Relaxed structures from a DFT study of CHC(C)C adsorbed on Ni(111)

They can include metastable forms and reference structures, such as a clean host or a free molecule. Learned potentials proposed many of the starting structures, and made any amorphous part.

A slab (C4HNi64, net moment 36.7 μB), relaxed in rev-vdW-DF2 with the first 32 atoms held:
69
Lattice="9.8909 0 0 -4.9455 8.5658 0 0 0 22.5" pbc="T T F"
Ni 0 0 6
Ni 2.473 0 6
Ni 4.946 0 6
Ni 7.418 0 6
Ni -1.236 2.141 6
Ni 1.236 2.141 6
Ni 3.709 2.141 6
Ni 6.182 2.141 6
Ni -2.473 4.283 6
Ni 0 4.283 6
Ni 2.473 4.283 6
Ni 4.946 4.283 6
Ni -3.709 6.424 6
Ni -1.236 6.424 6
Ni 1.236 6.424 6
Ni 3.709 6.424 6
Ni 0 1.428 8.019
Ni 2.473 1.428 8.019
Ni 4.946 1.428 8.019
Ni 7.418 1.428 8.019
Ni -1.236 3.569 8.019
Ni 1.236 3.569 8.019
Ni 3.709 3.569 8.019
Ni 6.182 3.569 8.019
Ni -2.473 5.71 8.019
Ni 0 5.71 8.019
Ni 2.473 5.71 8.019
Ni 4.946 5.71 8.019
Ni -3.709 7.852 8.019
Ni -1.236 7.852 8.019
Ni 1.236 7.852 8.019
Ni 3.709 7.852 8.019
Ni 1.28 0.729 9.969
Ni 3.715 0.709 10.049
Ni 8.623 0.73 9.971
Ni 4.951 2.857 10.041
Ni -1.231 4.987 10.037
Ni 1.244 4.988 10.037
Ni -2.47 7.136 10.048
Ni 0.007 7.138 10.037
Ni 2.485 7.139 10.048
Ni 4.952 7.089 9.972
Ni 6.187 0.711 10.051
Ni 0.006 2.83 10.07
Ni 2.471 2.85 10.059
Ni 7.432 2.85 10.061
Ni 3.711 5 10.062
Ni 6.193 4.999 10.061
Ni -4.934 8.547 11.763
Ni 4.955 0.007 12.04
Ni 3.714 2.145 12.041
Ni 6.193 2.148 12.04
Ni -2.462 4.269 12.049
Ni 0.01 4.295 12.036
Ni 2.481 4.269 12.048
Ni 4.954 4.296 12.044
Ni -1.197 6.399 12.034
Ni 1.218 6.401 12.033
Ni 2.536 0 12.144
Ni 7.374 0.004 12.143
Ni -1.202 2.141 12.208
Ni 1.223 2.139 12.2
Ni -3.665 6.416 12.186
Ni 3.683 6.42 12.187
C -3.752 7.96 13.236
C 3.775 7.965 13.233
C 0.016 1.598 13.624
C 0.014 0.11 13.704
H 0.038 2.222 14.53

A slab (C4HNi64, net moment 36.6 μB), relaxed in rev-vdW-DF2 with the first 32 atoms held:
69
Lattice="9.8909 0 0 -4.9455 8.5658 0 0 0 22.5" pbc="T T F"
Ni 0 0 6
Ni 2.473 0 6
Ni 4.946 0 6
Ni 7.418 0 6
Ni -1.236 2.141 6
Ni 1.236 2.141 6
Ni 3.709 2.141 6
Ni 6.182 2.141 6
Ni -2.473 4.283 6
Ni 0 4.283 6
Ni 2.473 4.283 6
Ni 4.946 4.283 6
Ni -3.709 6.424 6
Ni -1.236 6.424 6
Ni 1.236 6.424 6
Ni 3.709 6.424 6
Ni 0 1.428 8.019
Ni 2.473 1.428 8.019
Ni 4.946 1.428 8.019
Ni 7.418 1.428 8.019
Ni -1.236 3.569 8.019
Ni 1.236 3.569 8.019
Ni 3.709 3.569 8.019
Ni 6.182 3.569 8.019
Ni -2.473 5.71 8.019
Ni 0 5.71 8.019
Ni 2.473 5.71 8.019
Ni 4.946 5.71 8.019
Ni -3.709 7.852 8.019
Ni -1.236 7.852 8.019
Ni 1.236 7.852 8.019
Ni 3.709 7.852 8.019
Ni 1.243 0.707 10.04
Ni 6.188 0.666 9.972
Ni 0.009 2.848 10.043
Ni 2.474 2.849 10.042
Ni 4.912 2.87 9.956
Ni 7.463 2.869 9.956
Ni 1.242 4.998 10.026
Ni -2.468 7.129 10.042
Ni 4.955 7.128 10.041
Ni 3.726 0.715 10.074
Ni 8.651 0.713 10.074
Ni -1.235 4.995 10.051
Ni 3.72 4.996 10.051
Ni 6.188 4.965 10.098
Ni 0 7.141 10.057
Ni 2.486 7.143 10.058
Ni 6.189 2.147 11.752
Ni 1.247 2.127 12.042
Ni 0.037 4.294 12.027
Ni 2.453 4.296 12.026
Ni 1.246 6.409 12.027
Ni -4.933 8.544 12.044
Ni -2.462 8.546 12.046
Ni -1.166 2.123 12.143
Ni 3.66 2.127 12.143
Ni -3.697 6.407 12.054
Ni -1.228 6.426 12.051
Ni 3.722 6.427 12.051
Ni -2.425 4.269 12.193
Ni 4.918 4.275 12.192
Ni 0.033 8.555 12.202
Ni 2.461 8.553 12.211
C 5.014 2.717 13.226
C 7.371 2.711 13.226
C 6.19 0.51 13.632
C 6.19 1.998 13.698
H 1.221 8.46 14.543

A slab (C4HNi64, net moment 37.1 μB), relaxed in rev-vdW-DF2 with the first 32 atoms held:
69
Lattice="9.8909 0 0 -4.9455 8.5658 0 0 0 22.5" pbc="T T F"
Ni 0 0 6
Ni 2.473 0 6
Ni 4.946 0 6
Ni 7.418 0 6
Ni -1.236 2.141 6
Ni 1.236 2.141 6
Ni 3.709 2.141 6
Ni 6.182 2.141 6
Ni -2.473 4.283 6
Ni 0 4.283 6
Ni 2.473 4.283 6
Ni 4.946 4.283 6
Ni -3.709 6.424 6
Ni -1.236 6.424 6
Ni 1.236 6.424 6
Ni 3.709 6.424 6
Ni 0 1.428 8.019
Ni 2.473 1.428 8.019
Ni 4.946 1.428 8.019
Ni 7.418 1.428 8.019
Ni -1.236 3.569 8.019
Ni 1.236 3.569 8.019
Ni 3.709 3.569 8.019
Ni 6.182 3.569 8.019
Ni -2.473 5.71 8.019
Ni 0 5.71 8.019
Ni 2.473 5.71 8.019
Ni 4.946 5.71 8.019
Ni -3.709 7.852 8.019
Ni -1.236 7.852 8.019
Ni 1.236 7.852 8.019
Ni 3.709 7.852 8.019
Ni 1.249 0.7 10.012
Ni 3.709 0.711 10.047
Ni 6.183 0.711 10.029
Ni 8.667 0.715 10.032
Ni 0 2.865 10.014
Ni 2.487 2.858 10.003
Ni 4.951 2.856 10.035
Ni 7.423 2.857 10.023
Ni 1.237 4.987 10.048
Ni 3.717 4.99 10.035
Ni 6.179 4.989 10.046
Ni 0 7.133 10.028
Ni 2.475 7.13 10.03
Ni 4.954 7.133 10.024
Ni -1.219 4.989 10.067
Ni -2.466 7.149 10.066
Ni 1.194 2.107 11.977
Ni 6.232 2.123 12.025
Ni 8.632 2.132 12.021
Ni 7.408 4.279 12.031
Ni -1.235 6.416 12.037
Ni 6.18 6.407 12.033
Ni 1.235 6.463 12.03
Ni 3.726 6.464 12.026
Ni 0.042 8.534 12.03
Ni 4.934 8.54 12.022
Ni 2.488 8.565 12.027
Ni 3.819 2.094 12.114
Ni 4.942 4.273 12.108
Ni 2.493 4.391 12.115
Ni -0.034 4.297 12.187
Ni -2.467 8.516 12.185
C 2.431 1.388 13.288
C 1.192 3.532 13.283
C 3.654 3.528 13.461
C 2.36 2.777 13.684
H 4.196 3.852 14.362
